Relaxed structures from a DFT study of an adlayer of atomic Cl on N-terminated ε-TaN(10-11)

They can include metastable forms and reference structures, such as a clean host or a free molecule. Learned potentials proposed many of the starting structures, and made any amorphous part.

A slab (Cl14N48Ta48), relaxed in rev-vdW-DF2 with the first 56 atoms held:
110
Lattice="10.7408 0 0 0 10.4199 0 0 0 25" pbc="T T F"
N 3.712 1.023 6
N 9.083 3.628 6
N 3.712 6.233 6
N 9.083 8.838 6
Ta 5.541 0 6.553
Ta 0.17 2.605 6.553
Ta 5.541 5.21 6.553
Ta 0.17 7.815 6.553
Ta 2.224 0 6.961
N 7.594 0.559 6.961
Ta 7.594 2.605 6.961
N 2.224 3.164 6.961
Ta 2.224 5.21 6.961
N 7.594 5.769 6.961
Ta 7.594 7.815 6.961
N 2.224 8.374 6.961
Ta 9.648 0 7.369
Ta 4.277 2.605 7.369
Ta 9.648 5.21 7.369
Ta 4.277 7.815 7.369
N 0.735 1.023 7.922
N 6.106 3.628 7.922
N 0.735 6.233 7.922
N 6.106 8.838 7.922
N 5.292 1.023 8.447
N 10.662 3.628 8.447
N 5.292 6.233 8.447
N 10.662 8.838 8.447
Ta 7.12 0 9
Ta 1.75 2.605 9
Ta 7.12 5.21 9
Ta 1.75 7.815 9
Ta 3.803 0 9.408
N 9.174 0.559 9.408
Ta 9.174 2.605 9.408
N 3.803 3.164 9.408
Ta 3.803 5.21 9.408
N 9.174 5.769 9.408
Ta 9.174 7.815 9.408
N 3.803 8.374 9.408
Ta 0.486 0 9.816
Ta 5.857 2.605 9.816
Ta 0.486 5.21 9.816
Ta 5.857 7.815 9.816
N 2.315 1.023 10.369
N 7.685 3.628 10.369
N 2.315 6.233 10.369
N 7.685 8.838 10.369
N 6.872 1.023 10.894
N 1.501 3.628 10.894
N 6.872 6.233 10.894
N 1.501 8.838 10.894
Ta 8.7 0 11.447
Ta 3.33 2.605 11.447
Ta 8.7 5.21 11.447
Ta 3.33 7.815 11.447
Ta 5.384 5.185 11.77
N 0.068 5.817 11.848
N 5.373 8.357 11.846
Ta 5.403 10.387 11.824
N 0.019 0.596 11.921
Ta 0.004 2.655 11.921
N 5.385 3.166 11.856
Ta 0.009 7.871 11.908
Ta 2.143 5.19 12.209
Ta 7.424 7.819 12.236
Ta 2.098 10.408 12.219
Ta 7.422 2.59 12.294
N 3.925 0.977 12.738
N 9.156 3.661 12.773
N 3.956 6.167 12.75
N 9.165 8.868 12.768
N 8.579 6.182 13.303
N 2.99 8.695 13.444
N 3.037 3.492 13.493
N 8.461 0.92 13.555
Ta 10.474 5.059 13.773
Ta 4.96 2.486 13.883
Ta 4.964 7.691 13.877
Ta 10.411 10.206 13.897
N 0.223 3.094 14.136
N 0.222 8.182 14.081
N 1.618 0.507 14.173
N 1.689 5.732 14.158
N 6.971 8.322 14.223
N 6.968 3.343 14.262
Ta 8.932 7.572 14.617
Ta 3.622 10.418 14.628
Ta 8.967 2.619 14.681
Ta 3.633 5.179 14.667
Ta 6.906 10.303 14.68
Ta 1.899 2.374 14.983
N 5.498 6.005 14.955
Ta 1.928 7.588 15.018
N 5.32 0.908 15.064
Ta 6.563 4.674 15.784
Cl 10.59 6.277 16.039
Cl 10.6 1.284 16.116
Cl 4.129 8.532 16.069
Cl 9.105 9.451 16.078
Cl 4.506 3.382 16.203
Cl 7.614 1.578 16.47
Cl 8.947 4.069 16.642
Cl 7.686 6.767 16.582
Cl 2.918 0.911 16.803
Cl 2.981 6.072 16.845
Cl 1.421 3.594 16.968
Cl 1.231 8.726 17.019
Cl 6.428 9.536 17.141
Cl 6.211 4.678 18.168

A slab (Cl14N48Ta48), relaxed in rev-vdW-DF2 with the first 56 atoms held:
110
Lattice="10.7408 0 0 0 10.4199 0 0 0 25" pbc="T T F"
N 3.712 1.023 6
N 9.083 3.628 6
N 3.712 6.233 6
N 9.083 8.838 6
Ta 5.541 0 6.553
Ta 0.17 2.605 6.553
Ta 5.541 5.21 6.553
Ta 0.17 7.815 6.553
Ta 2.224 0 6.961
N 7.594 0.559 6.961
Ta 7.594 2.605 6.961
N 2.224 3.164 6.961
Ta 2.224 5.21 6.961
N 7.594 5.769 6.961
Ta 7.594 7.815 6.961
N 2.224 8.374 6.961
Ta 9.648 0 7.369
Ta 4.277 2.605 7.369
Ta 9.648 5.21 7.369
Ta 4.277 7.815 7.369
N 0.735 1.023 7.922
N 6.106 3.628 7.922
N 0.735 6.233 7.922
N 6.106 8.838 7.922
N 5.292 1.023 8.447
N 10.662 3.628 8.447
N 5.292 6.233 8.447
N 10.662 8.838 8.447
Ta 7.12 0 9
Ta 1.75 2.605 9
Ta 7.12 5.21 9
Ta 1.75 7.815 9
Ta 3.803 0 9.408
N 9.174 0.559 9.408
Ta 9.174 2.605 9.408
N 3.803 3.164 9.408
Ta 3.803 5.21 9.408
N 9.174 5.769 9.408
Ta 9.174 7.815 9.408
N 3.803 8.374 9.408
Ta 0.486 0 9.816
Ta 5.857 2.605 9.816
Ta 0.486 5.21 9.816
Ta 5.857 7.815 9.816
N 2.315 1.023 10.369
N 7.685 3.628 10.369
N 2.315 6.233 10.369
N 7.685 8.838 10.369
N 6.872 1.023 10.894
N 1.501 3.628 10.894
N 6.872 6.233 10.894
N 1.501 8.838 10.894
Ta 8.7 0 11.447
Ta 3.33 2.605 11.447
Ta 8.7 5.21 11.447
Ta 3.33 7.815 11.447
N 5.385 3.16 11.838
Ta 5.397 5.189 11.816
N 5.385 8.37 11.838
Ta 5.397 10.399 11.816
N 0.04 0.594 11.899
Ta 0.023 2.646 11.906
N 0.039 5.804 11.899
Ta 0.023 7.855 11.906
Ta 7.422 2.594 12.248
Ta 2.123 5.204 12.216
Ta 7.422 7.804 12.248
Ta 2.123 10.414 12.216
N 3.939 0.999 12.744
N 3.938 6.209 12.744
N 9.177 3.636 12.759
N 9.178 8.846 12.759
N 3.015 3.527 13.437
N 3.016 8.737 13.436
N 8.447 0.864 13.493
N 8.447 6.074 13.493
Ta 4.957 2.527 13.875
Ta 10.454 5.029 13.872
Ta 4.958 7.737 13.874
Ta 10.456 10.239 13.872
N 0.281 3.054 14.073
N 0.282 8.266 14.074
N 1.654 0.562 14.157
N 6.981 3.193 14.21
N 1.654 5.772 14.157
N 6.981 8.402 14.211
Ta 3.623 0.028 14.643
Ta 9.006 2.499 14.608
Ta 3.622 5.238 14.642
Ta 9.006 7.709 14.608
Ta 6.91 5.14 14.734
Ta 6.909 10.35 14.733
N 5.323 0.951 15.078
Ta 1.952 2.427 15.057
N 5.323 6.16 15.078
Ta 1.952 7.638 15.056
Cl 10.666 1.3 16.088
Cl 4.138 3.361 16.084
Cl 9.177 4.292 16.117
Cl 10.665 6.51 16.088
Cl 4.138 8.572 16.084
Cl 9.176 9.502 16.117
Cl 7.74 1.664 16.481
Cl 7.739 6.875 16.481
Cl 2.914 0.876 16.84
Cl 2.913 6.086 16.84
Cl 1.292 3.583 17.083
Cl 6.47 4.402 17.137
Cl 1.292 8.792 17.083
Cl 6.469 9.615 17.137

A slab (Cl16N48Ta48), relaxed in rev-vdW-DF2 with the first 56 atoms held:
112
Lattice="10.7408 0 0 0 10.4199 0 0 0 25" pbc="T T F"
N 3.712 1.023 6
N 9.083 3.628 6
N 3.712 6.233 6
N 9.083 8.838 6
Ta 5.541 0 6.553
Ta 0.17 2.605 6.553
Ta 5.541 5.21 6.553
Ta 0.17 7.815 6.553
Ta 2.224 0 6.961
N 7.594 0.559 6.961
Ta 7.594 2.605 6.961
N 2.224 3.164 6.961
Ta 2.224 5.21 6.961
N 7.594 5.769 6.961
Ta 7.594 7.815 6.961
N 2.224 8.374 6.961
Ta 9.648 0 7.369
Ta 4.277 2.605 7.369
Ta 9.648 5.21 7.369
Ta 4.277 7.815 7.369
N 0.735 1.023 7.922
N 6.106 3.628 7.922
N 0.735 6.233 7.922
N 6.106 8.838 7.922
N 5.292 1.023 8.447
N 10.662 3.628 8.447
N 5.292 6.233 8.447
N 10.662 8.838 8.447
Ta 7.12 0 9
Ta 1.75 2.605 9
Ta 7.12 5.21 9
Ta 1.75 7.815 9
Ta 3.803 0 9.408
N 9.174 0.559 9.408
Ta 9.174 2.605 9.408
N 3.803 3.164 9.408
Ta 3.803 5.21 9.408
N 9.174 5.769 9.408
Ta 9.174 7.815 9.408
N 3.803 8.374 9.408
Ta 0.486 0 9.816
Ta 5.857 2.605 9.816
Ta 0.486 5.21 9.816
Ta 5.857 7.815 9.816
N 2.315 1.023 10.369
N 7.685 3.628 10.369
N 2.315 6.233 10.369
N 7.685 8.838 10.369
N 6.872 1.023 10.894
N 1.501 3.628 10.894
N 6.872 6.233 10.894
N 1.501 8.838 10.894
Ta 8.7 0 11.447
Ta 3.33 2.605 11.447
Ta 8.7 5.21 11.447
Ta 3.33 7.815 11.447
N 0.031 0.551 11.895
Ta 0.037 2.6 11.881
N 5.401 3.156 11.896
Ta 5.408 5.206 11.884
N 0.03 5.761 11.895
Ta 0.037 7.81 11.88
N 5.401 8.366 11.896
Ta 5.408 10.416 11.883
Ta 7.483 2.556 12.267
Ta 2.113 5.161 12.266
Ta 7.484 7.766 12.267
Ta 2.113 10.371 12.267
N 3.839 1.028 12.617
N 9.21 3.633 12.616
N 3.839 6.239 12.617
N 9.211 8.843 12.616
N 8.52 0.868 13.584
N 3.149 3.475 13.583
N 8.521 6.078 13.585
N 3.15 8.684 13.584
Ta 4.949 2.257 13.826
Ta 10.319 4.861 13.826
Ta 4.949 7.467 13.826
Ta 10.319 10.071 13.826
N 1.635 0.369 14.221
N 7.006 2.974 14.223
N 1.635 5.58 14.221
N 7.007 8.185 14.223
N 5.206 0.14 14.407
N 10.575 2.746 14.409
N 5.208 5.348 14.403
N 10.574 7.957 14.412
Ta 1.712 2.363 14.602
Ta 7.086 4.968 14.607
Ta 1.711 7.574 14.602
Ta 7.084 10.178 14.605
Ta 8.763 2.361 15.274
Ta 3.394 4.967 15.27
Ta 8.763 7.571 15.276
Ta 3.393 10.176 15.273
Cl 9.96 0.25 16.089
Cl 4.59 2.857 16.088
Cl 9.96 5.461 16.089
Cl 4.59 8.067 16.088
Cl 6.972 1.241 16.547
Cl 1.603 3.847 16.543
Cl 6.969 6.45 16.546
Cl 1.603 9.056 16.545
Cl 2.102 1.282 16.737
Cl 7.474 3.886 16.741
Cl 2.103 6.492 16.736
Cl 7.472 9.096 16.741
Cl 4.446 0.028 17.54
Cl 9.819 2.632 17.541
Cl 4.446 5.238 17.538
Cl 9.817 7.841 17.543

A slab (Cl16N48Ta48), relaxed in rev-vdW-DF2 with the first 56 atoms held:
112
Lattice="10.7408 0 0 0 10.4199 0 0 0 25" pbc="T T F"
N 3.712 1.023 6
N 9.083 3.628 6
N 3.712 6.233 6
N 9.083 8.838 6
Ta 5.541 0 6.553
Ta 0.17 2.605 6.553
Ta 5.541 5.21 6.553
Ta 0.17 7.815 6.553
Ta 2.224 0 6.961
N 7.594 0.559 6.961
Ta 7.594 2.605 6.961
N 2.224 3.164 6.961
Ta 2.224 5.21 6.961
N 7.594 5.769 6.961
Ta 7.594 7.815 6.961
N 2.224 8.374 6.961
Ta 9.648 0 7.369
Ta 4.277 2.605 7.369
Ta 9.648 5.21 7.369
Ta 4.277 7.815 7.369
N 0.735 1.023 7.922
N 6.106 3.628 7.922
N 0.735 6.233 7.922
N 6.106 8.838 7.922
N 5.292 1.023 8.447
N 10.662 3.628 8.447
N 5.292 6.233 8.447
N 10.662 8.838 8.447
Ta 7.12 0 9
Ta 1.75 2.605 9
Ta 7.12 5.21 9
Ta 1.75 7.815 9
Ta 3.803 0 9.408
N 9.174 0.559 9.408
Ta 9.174 2.605 9.408
N 3.803 3.164 9.408
Ta 3.803 5.21 9.408
N 9.174 5.769 9.408
Ta 9.174 7.815 9.408
N 3.803 8.374 9.408
Ta 0.486 0 9.816
Ta 5.857 2.605 9.816
Ta 0.486 5.21 9.816
Ta 5.857 7.815 9.816
N 2.315 1.023 10.369
N 7.685 3.628 10.369
N 2.315 6.233 10.369
N 7.685 8.838 10.369
N 6.872 1.023 10.894
N 1.501 3.628 10.894
N 6.872 6.233 10.894
N 1.501 8.838 10.894
Ta 8.7 0 11.447
Ta 3.33 2.605 11.447
Ta 8.7 5.21 11.447
Ta 3.33 7.815 11.447
Ta 5.333 0.02 11.847
N 10.737 0.572 11.784
Ta 5.409 5.195 11.834
N 5.356 8.393 11.813
Ta 0.013 2.588 11.869
N 5.402 3.159 11.856
N 0.051 5.769 11.861
Ta 10.735 7.817 11.877
Ta 7.458 2.6 12.227
Ta 2.178 5.228 12.334
Ta 7.437 7.812 12.345
Ta 2.071 10.37 12.303
N 3.917 6.229 12.648
N 9.19 3.654 12.689
N 3.85 1.053 12.841
N 9.211 8.858 12.784
N 3.17 3.488 13.399
N 8.438 6.191 13.351
N 3.069 8.764 13.356
N 8.548 1.024 13.492
Ta 5.053 2.483 13.884
N 0.308 3.211 13.939
Ta 10.306 5.237 13.867
Ta 4.803 7.641 13.858
N 1.247 0.431 14.076
N 7.006 3.289 14.131
N 6.594 8.474 14.168
Ta 10.216 9.992 14.181
Ta 6.891 10.375 14.233
N 1.664 5.784 14.271
Ta 1.567 7.789 14.293
Ta 6.955 5.295 14.381
Ta 1.942 2.211 14.465
Ta 8.994 2.804 14.656
N 5.102 6.058 15.101
N 5.636 0.96 15.329
N 10.671 8.517 15.422
Ta 3.35 5.719 15.785
Cl 8.367 9.941 16.139
Cl 10.499 1.536 16.159
Cl 4.96 3.455 16.216
Cl 2.861 0.624 16.27
Cl 10.399 5.657 16.268
Cl 7.615 6.788 16.362
Cl 1.987 3.698 16.453
Cl 2.569 7.861 16.564
Cl 8.199 3.58 16.729
Ta 5.117 0.957 17.244
Ta 9.945 7.935 17.271
Cl 5.175 9.161 17.719
Cl 3.883 5.68 18.09
Cl 0.377 9.707 18.201
Cl 7.002 1.382 18.458
Cl 8.279 8.393 18.849
Cl 3.837 1.92 18.941
Cl 0.277 6.653 18.892

A slab (Cl16N48Ta48), relaxed in rev-vdW-DF2 with the first 56 atoms held:
112
Lattice="10.7408 0 0 0 10.4199 0 0 0 25" pbc="T T F"
N 3.712 1.023 6
N 9.083 3.628 6
N 3.712 6.233 6
N 9.083 8.838 6
Ta 5.541 0 6.553
Ta 0.17 2.605 6.553
Ta 5.541 5.21 6.553
Ta 0.17 7.815 6.553
Ta 2.224 0 6.961
N 7.594 0.559 6.961
Ta 7.594 2.605 6.961
N 2.224 3.164 6.961
Ta 2.224 5.21 6.961
N 7.594 5.769 6.961
Ta 7.594 7.815 6.961
N 2.224 8.374 6.961
Ta 9.648 0 7.369
Ta 4.277 2.605 7.369
Ta 9.648 5.21 7.369
Ta 4.277 7.815 7.369
N 0.735 1.023 7.922
N 6.106 3.628 7.922
N 0.735 6.233 7.922
N 6.106 8.838 7.922
N 5.292 1.023 8.447
N 10.662 3.628 8.447
N 5.292 6.233 8.447
N 10.662 8.838 8.447
Ta 7.12 0 9
Ta 1.75 2.605 9
Ta 7.12 5.21 9
Ta 1.75 7.815 9
Ta 3.803 0 9.408
N 9.174 0.559 9.408
Ta 9.174 2.605 9.408
N 3.803 3.164 9.408
Ta 3.803 5.21 9.408
N 9.174 5.769 9.408
Ta 9.174 7.815 9.408
N 3.803 8.374 9.408
Ta 0.486 0 9.816
Ta 5.857 2.605 9.816
Ta 0.486 5.21 9.816
Ta 5.857 7.815 9.816
N 2.315 1.023 10.369
N 7.685 3.628 10.369
N 2.315 6.233 10.369
N 7.685 8.838 10.369
N 6.872 1.023 10.894
N 1.501 3.628 10.894
N 6.872 6.233 10.894
N 1.501 8.838 10.894
Ta 8.7 0 11.447
Ta 3.33 2.605 11.447
Ta 8.7 5.21 11.447
Ta 3.33 7.815 11.447
Ta 5.337 0.011 11.835
N 10.738 0.58 11.772
Ta 5.397 5.188 11.807
N 5.356 8.383 11.805
Ta 0.01 2.592 11.876
N 5.402 3.158 11.859
N 0.044 5.772 11.88
Ta 0 7.821 11.903
Ta 7.459 2.602 12.238
Ta 2.165 5.224 12.334
Ta 7.435 7.805 12.347
Ta 2.077 10.381 12.287
N 3.898 6.224 12.607
N 9.187 3.657 12.7
N 3.866 1.047 12.826
N 9.213 8.861 12.817
N 3.096 8.783 13.343
N 3.177 3.486 13.413
N 8.41 6.18 13.364
N 8.562 1.025 13.49
Ta 4.783 7.607 13.846
Ta 5.061 2.456 13.886
Ta 10.295 5.25 13.894
N 1.251 0.48 14.04
N 0.293 3.226 13.977
N 7.014 3.295 14.16
N 6.563 8.433 14.171
Ta 10.261 9.969 14.222
Ta 6.926 10.336 14.22
N 1.636 5.777 14.293
Ta 1.627 7.792 14.281
Ta 6.91 5.295 14.389
Ta 1.936 2.238 14.478
Ta 9.011 2.772 14.669
N 4.967 5.941 14.979
N 5.682 0.926 15.311
N 0.196 8.669 15.565
Ta 3.288 5.692 15.775
Cl 8.377 9.79 16.045
Cl 10.53 1.397 16.144
Cl 2.92 0.629 16.225
Cl 4.957 3.373 16.243
Cl 10.221 5.886 16.27
Cl 1.904 3.712 16.506
Cl 7.232 6.33 16.476
Cl 2.663 7.917 16.58
Cl 8.407 3.417 16.812
Ta 5.182 0.933 17.228
Ta 0.08 8.063 17.465
Cl 5.256 9.12 17.692
Cl 4.042 5.666 18.025
Cl 7.066 1.3 18.463
Cl 8.834 8.112 18.569
Cl 0.885 9.891 18.579
Cl 3.889 1.847 18.949
Cl 0.978 6.512 18.93
